Relaxed crystal structures

LaBi3S6 (P21/m), relaxed in r2SCAN+rVV10:
{"group": "P2_1/m", "cell": {"a": 11.248, "b": 4.013, "c": 10.937, "beta": 91.82}, "sites": [["La", "2e", 0.3168, 0.25, 0.4866], ["Bi", "2e", 0.8295, 0.25, 0.9527], ["Bi", "2e", 0.5321, 0.25, 0.1785], ["Bi", "2e", -0.0156, 0.25, 0.3154], ["S", "2e", 0.3707, 0.25, 0.9505], ["S", "2e", 0.8872, 0.25, 0.5595], ["S", "2e", 0.7256, 0.25, 0.3228], ["S", "2e", 0.2113, 0.25, 0.2095], ["S", "2e", 0.5421, 0.25, 0.6352], ["S", "2e", 0.0509, 0.25, 0.8752]]}
